Relaxed surfaces of Al2ZrHf3Nb2 (P-6m2)

Miller indices refer to the conventional cell with roughly a = 9.7 Å, c = 5.8 Å. A slab's termination, or an adsorbate's site, needn't be the most stable one. Unless it was free, the lattice is the bulk crystal's, which may come from another functional.

A (11-20) slab (18 Al, 27 Hf, 18 Nb and 9 Zr atoms, net moment 3.2 μB), relaxed in r2SCAN with the first 24 atoms held:
72
Lattice="5.7504 0 0 0 16.7833 0 0 0 27.1364" pbc="T T F"
Al 0 1.412 12.345
Hf 2.875 9.779 12.349
Hf 2.875 1.387 12.389
Nb 1.449 4.191 12.36
Nb 4.301 4.191 12.36
Zr 0 6.994 12.366
Al 2.875 6.983 12.387
Al 0 9.804 12.393
Nb 1.449 12.582 12.378
Nb 4.301 12.582 12.378
Zr 0 15.386 12.371
Al 2.875 15.374 12.351
Hf 1.442 0 14.791
Hf 4.308 0 14.791
Zr 0 2.794 14.791
Al 2.875 2.818 14.791
Hf 0 5.594 14.791
Hf 2.875 5.594 14.791
Nb 1.449 8.402 14.791
Nb 4.301 8.402 14.791
Hf 0 11.189 14.791
Hf 2.875 11.189 14.791
Al 0 13.958 14.791
Hf 2.875 14.009 14.791
Zr 0 15.864 7.218
Hf 2.875 0.936 7.293
Al 0 9.943 7.424
Al 2.875 6.838 7.451
Zr 0 7.081 7.464
Hf 2.875 9.689 7.508
Al 0 1.767 7.665
Al 2.875 15.025 7.67
Nb 1.295 4.361 7.814
Nb 4.456 4.361 7.814
Nb 1.603 12.396 7.784
Nb 4.147 12.396 7.784
Hf 0 14.092 9.511
Hf 2.875 2.705 9.567
Nb 1.443 16.781 9.711
Nb 4.307 16.781 9.711
Al 0 5.732 9.941
Hf 1.442 8.393 9.872
Hf 4.308 8.393 9.872
Al 2.875 11.054 9.946
Hf 2.875 5.58 9.988
Zr 0 11.233 9.984
Hf 0 2.99 10.136
Hf 2.875 13.795 10.138
Al 0 1.311 17.138
Al 2.875 15.478 17.134
Zr 0 6.991 17.197
Al 2.875 6.963 17.195
Al 0 9.839 17.21
Hf 2.875 9.789 17.212
Nb 1.438 12.611 17.241
Nb 4.312 12.611 17.241
Hf 2.875 1.508 17.313
Nb 1.463 4.167 17.252
Nb 4.287 4.167 17.252
Zr 0 15.268 17.33
Hf 0 2.803 19.425
Hf 2.875 13.995 19.431
Nb 1.44 0.02 19.476
Nb 4.31 0.02 19.476
Hf 2.875 5.434 19.519
Hf 1.449 8.379 19.486
Hf 4.302 8.379 19.486
Zr 0 11.404 19.549
Al 0 5.665 19.714
Al 2.875 11.123 19.685
Hf 2.875 2.426 20.163
Hf 0 14.411 20.198

A (10-11) slab (18 Al, 27 Hf, 18 Nb and 9 Zr atoms, net moment 4.4 μB), relaxed in r2SCAN with the first 24 atoms held:
72
Lattice="9.6899 0 0 4.8449 10.1729 0 0 0 27.661" pbc="T T F"
Hf 9.69 0.261 12.244
Hf 4.845 0.242 12.256
Al 7.243 5.336 12.251
Al 12.136 5.336 12.251
Nb 2.431 2.225 12.626
Nb 7.259 2.225 12.626
Hf 9.69 7.316 12.643
Nb 4.845 7.312 12.654
Hf 4.845 4.194 13.034
Zr 9.69 4.196 13.033
Al 7.25 9.288 13.028
Al 12.13 9.288 13.028
Al 4.845 1.909 14.6
Hf 9.69 1.886 14.615
Hf 7.287 6.982 14.609
Hf 12.093 6.982 14.609
Nb 2.431 3.863 15.018
Nb 7.259 3.863 15.018
Nb 4.845 8.924 15.006
Hf 9.69 8.936 15.007
Zr 2.425 0.731 15.407
Zr 7.265 0.731 15.407
Hf 4.845 5.819 15.406
Al 9.69 5.802 15.418
Hf 4.845 0.305 7.345
Hf 4.845 7.234 7.421
Hf 9.69 7.5 7.612
Al 2.61 2.015 7.773
Al 7.08 2.015 7.773
Hf 9.69 3.862 7.992
Nb 4.845 4.313 8.068
Nb 7.306 9.206 8.076
Nb 12.074 9.206 8.076
Al 7.252 6.016 8.231
Al 12.128 6.016 8.231
Zr 9.69 0.938 8.345
Hf 4.845 8.685 9.808
Al 9.69 9.155 9.81
Hf 4.845 2.119 9.922
Hf 2.415 3.775 9.931
Hf 7.275 3.775 9.931
Hf 9.69 5.714 10.087
Nb 4.845 5.684 10.278
Nb 2.422 0.608 10.363
Nb 7.268 0.608 10.363
Al 9.69 2.56 10.708
Zr 7.381 7.674 10.671
Zr 11.999 7.674 10.671
Al 7.235 8.586 16.934
Al 12.144 8.586 16.934
Hf 4.845 3.508 17.066
Hf 9.69 3.712 17.288
Hf 4.845 0.438 17.433
Nb 9.69 0.382 17.358
Nb 7.268 5.451 17.389
Nb 12.111 5.451 17.389
Zr 9.69 7.452 17.669
Al 2.382 2.302 17.756
Al 7.308 2.302 17.756
Hf 4.845 7.5 17.773
Hf 7.085 10.095 19.336
Hf 12.295 10.095 19.336
Nb 9.69 1.893 19.522
Al 4.845 5.294 19.548
Nb 7.217 7.15 19.509
Nb 12.162 7.15 19.509
Hf 4.845 2.053 19.733
Hf 9.69 5.783 19.897
Zr 2.261 3.92 19.995
Zr 7.429 3.92 19.995
Al 9.69 8.97 20.128
Hf 4.845 8.229 20.556

A (21-30) slab (24 Al, 36 Hf, 24 Nb and 12 Zr atoms, net moment 4.2 μB), relaxed in r2SCAN with the first 40 atoms held:
96
Lattice="5.7504 0 0 0 25.637 0 0 0 27.1955" pbc="T T F"
Nb 1.449 6.406 11.225
Nb 4.301 6.406 11.225
Nb 1.449 19.238 11.214
Nb 4.301 19.238 11.214
Hf 2.875 3.647 11.727
Hf 0 16.481 11.745
Hf 2.875 16.481 11.745
Al 0 3.681 11.766
Zr 0 0.917 12.27
Al 2.875 0.909 12.293
Zr 0 13.731 12.274
Al 2.875 13.754 12.269
Hf 1.442 10.987 12.802
Hf 4.308 10.987 12.802
Nb 1.449 23.799 12.794
Nb 4.301 23.799 12.794
Al 0 8.213 13.336
Hf 2.875 8.263 13.326
Al 0 21.068 13.304
Hf 2.875 21.051 13.352
Al 2.875 18.299 13.844
Hf 0 5.494 13.859
Hf 2.875 5.494 13.859
Zr 0 18.314 13.861
Nb 1.449 2.757 14.386
Nb 4.301 2.757 14.386
Nb 1.449 15.562 14.397
Nb 4.301 15.562 14.397
Hf 0 0 14.916
Hf 2.875 0 14.916
Al 0 12.837 14.937
Hf 2.875 12.804 14.899
Zr 0 10.073 15.442
Zr 0 22.887 15.445
Al 2.875 22.91 15.441
Al 2.875 10.065 15.464
Nb 1.449 7.318 15.966
Nb 4.301 7.318 15.966
Hf 1.442 20.143 15.974
Hf 4.308 20.143 15.974
Zr 0 0.028 7.514
Hf 2.875 13.439 7.527
Al 2.875 25.519 7.639
Hf 0 12.741 7.732
Hf 0 7.666 7.892
Nb 1.472 10.091 8.256
Nb 4.278 10.091 8.256
Nb 1.26 23.06 8.272
Nb 4.49 23.06 8.272
Hf 2.875 19.294 8.628
Al 2.875 16.552 8.709
Hf 2.875 7.391 8.765
Al 0 20.297 8.774
Al 2.875 4.554 9.073
Zr 0 17.424 9.058
Zr 0 4.842 9.173
Hf 1.434 1.867 9.625
Hf 4.316 1.867 9.625
Nb 1.384 14.44 9.69
Nb 4.366 14.44 9.69
Hf 2.875 11.947 10.087
Hf 2.875 24.645 10.245
Al 0 24.824 10.157
Al 0 11.767 10.282
Hf 2.875 21.688 10.285
Zr 0 8.957 10.604
Al 2.875 9.241 10.761
Hf 0 22.151 10.841
Al 0 4.618 16.49
Hf 2.875 4.57 16.49
Hf 2.875 17.172 16.499
Al 0 17.508 16.49
Hf 0 14.788 16.806
Zr 0 1.828 16.94
Al 2.875 1.811 16.97
Nb 1.43 11.819 17.406
Nb 4.321 11.819 17.406
Nb 1.506 24.68 17.554
Nb 4.244 24.68 17.554
Hf 2.875 14.329 17.812
Hf 2.875 9.025 18.002
Hf 2.875 21.961 18.081
Al 0 22.183 18.188
Zr 0 6.592 18.485
Hf 0 9.713 18.613
Al 2.875 19.093 18.559
Zr 0 19.321 18.62
Al 2.875 6.261 18.718
Nb 1.249 16.5 18.883
Nb 4.502 16.5 18.883
Hf 1.448 3.555 18.988
Hf 4.303 3.555 18.988
Al 0 13.596 19.239
Al 0 0.762 19.499
Hf 2.875 0.783 19.517
Hf 2.875 11.733 19.673

A (0001) slab (12 Al, 18 Hf, 12 Nb and 6 Zr atoms, net moment 1.4 μB), relaxed in r2SCAN with the first 24 atoms held:
48
Lattice="9.6899 0 0 -4.8449 8.3917 0 0 0 25.0585" pbc="T T F"
Al 2.44 1.409 10.375
Al 7.25 1.409 10.375
Hf 0 2.774 10.375
Hf 4.845 2.797 10.375
Hf 0 5.594 10.375
Al 4.845 5.574 10.375
Hf -2.442 7.004 10.375
Hf 2.442 7.004 10.375
Hf 0 0 11.808
Nb -2.414 4.201 11.801
Nb 2.414 4.201 11.801
Nb 0 8.382 11.801
Zr 2.42 1.397 13.25
Zr 7.27 1.397 13.25
Al 0 2.825 13.25
Hf 4.845 2.797 13.25
Hf 0 5.594 13.25
Zr 4.845 5.597 13.25
Al -2.398 6.979 13.25
Al 2.398 6.979 13.25
Hf 0 0 14.693
Nb -2.414 4.201 14.7
Nb 2.414 4.201 14.7
Nb 0 8.382 14.7
Hf 4.845 2.797 7.429
Zr 2.417 1.396 7.59
Zr 7.273 1.396 7.59
Al 0 2.84 7.573
Hf 0 5.594 7.587
Zr 4.845 5.6 7.59
Al -2.385 6.971 7.573
Al 2.385 6.971 7.573
Hf 0 0 8.829
Nb 4.845 0.047 8.921
Nb 2.463 4.172 8.921
Nb 7.227 4.172 8.921
Hf 0 2.805 16.032
Hf 4.845 2.797 16.044
Hf -2.416 6.989 16.032
Hf 2.416 6.989 16.032
Al 2.4 1.386 16.269
Al 7.29 1.386 16.269
Al 4.845 5.62 16.269
Hf 0 5.594 16.469
Nb 4.845 0.113 17.231
Nb 2.52 4.139 17.231
Nb 7.169 4.139 17.231
Hf 0 0 17.443
